Relaxed structures from a DFT study of the aqueous oxidation of the Si-Si bond of Si(SiH3)2(OH)-SiH3 (a cluster model of silicon) by HO2⁻; 3 further explicit waters, multistep oxidation

They can include metastable forms and fragments. Learned potentials proposed many of the starting structures.

The reactants' complex (17 H, 6 O and 4 Si atoms, charge -1, singlet), relaxed in B3LYP-D4 in a continuum of water:
27
pbc="F F F"
O -0.499 0.654 0.523
Si -0.565 -0.814 -0.171
Si 1.556 -1.631 -0.811
Si -1.904 -0.845 -2.113
Si -1.48 -2.442 1.274
O 0.798 2.203 -1.939
O -0.148 2.721 -0.975
O -2.135 1.161 2.558
O 1.706 1.212 1.852
O 2.996 2.115 -0.358
H 0.835 0.997 1.396
H 2.503 -1.682 0.338
H 1.436 -3.015 -1.352
H 2.19 -0.795 -1.868
H -3.297 -0.398 -1.822
H -1.371 0.042 -3.185
H -1.987 -2.224 -2.673
H -0.728 -2.525 2.558
H -2.903 -2.156 1.614
H -1.437 -3.792 0.643
H 1.647 2.179 -1.418
H -1.547 0.972 1.771
H -3.036 1.028 2.229
H -0.33 1.905 -0.388
H 1.503 1.932 2.467
H 3.606 1.415 -0.637
H 2.591 1.783 0.487

The products' complex (17 H, 6 O and 4 Si atoms, charge -1, singlet), relaxed in B3LYP-D4 in a continuum of water:
27
pbc="F F F"
O -0.569 0.98 1.866
Si 0.535 0.223 0.861
Si 0.596 -2.031 1.567
Si 2.588 1.315 1.262
Si -2.102 1.573 1.805
O -0.461 -3.017 -2.268
O 0.094 0.33 -0.68
O -2.131 -0.929 -1.393
O 1.579 -1.074 -2.38
O -0.244 2.746 -1.741
H 1.043 -0.494 -1.763
H 0.98 -2.161 3.002
H -0.737 -2.68 1.405
H 1.579 -2.825 0.776
H 3.687 0.7 0.465
H 2.992 1.246 2.696
H 2.515 2.756 0.888
H -2.438 2.108 3.146
H -3.065 0.501 1.448
H -2.205 2.662 0.8
H 0.321 -2.432 -2.377
H -1.316 -0.423 -1.097
H -1.15 -2.394 -1.947
H -0.119 1.839 -1.335
H 1.602 -0.596 -3.223
H -0.934 3.158 -1.2
H -2.64 -1.079 -0.582

An intermediate (17 H, 6 O and 4 Si atoms, charge -1, singlet), relaxed in B3LYP-D4 in a continuum of water:
27
pbc="F F F"
O 0.55 -1.48 -0.439
Si 1.087 0.121 -0.272
Si 1.231 1.29 1.782
Si 3.343 -0.86 0.153
Si 1.905 1.289 -2.151
O -1.28 0.563 -1.702
O -0.623 0.828 -0.417
O -2.681 1.123 1.287
O -2.198 -1.868 -0.895
O -3.727 -1.374 1.281
H -0.412 -1.624 -0.56
H 2.469 2.123 1.748
H 0.124 2.201 2.202
H 1.416 0.325 2.908
H 4.458 0.089 0.495
H 3.891 -1.623 -1.022
H 3.387 -1.867 1.269
H 3.226 1.904 -1.818
H 2.176 0.361 -3.291
H 1.059 2.388 -2.705
H -1.725 -0.304 -1.531
H -2.329 1.45 2.128
H -1.886 1.027 0.693
H -2.549 -2.565 -1.469
H -2.828 -1.779 -0.132
H -4.678 -1.303 1.103
H -3.406 -0.437 1.356
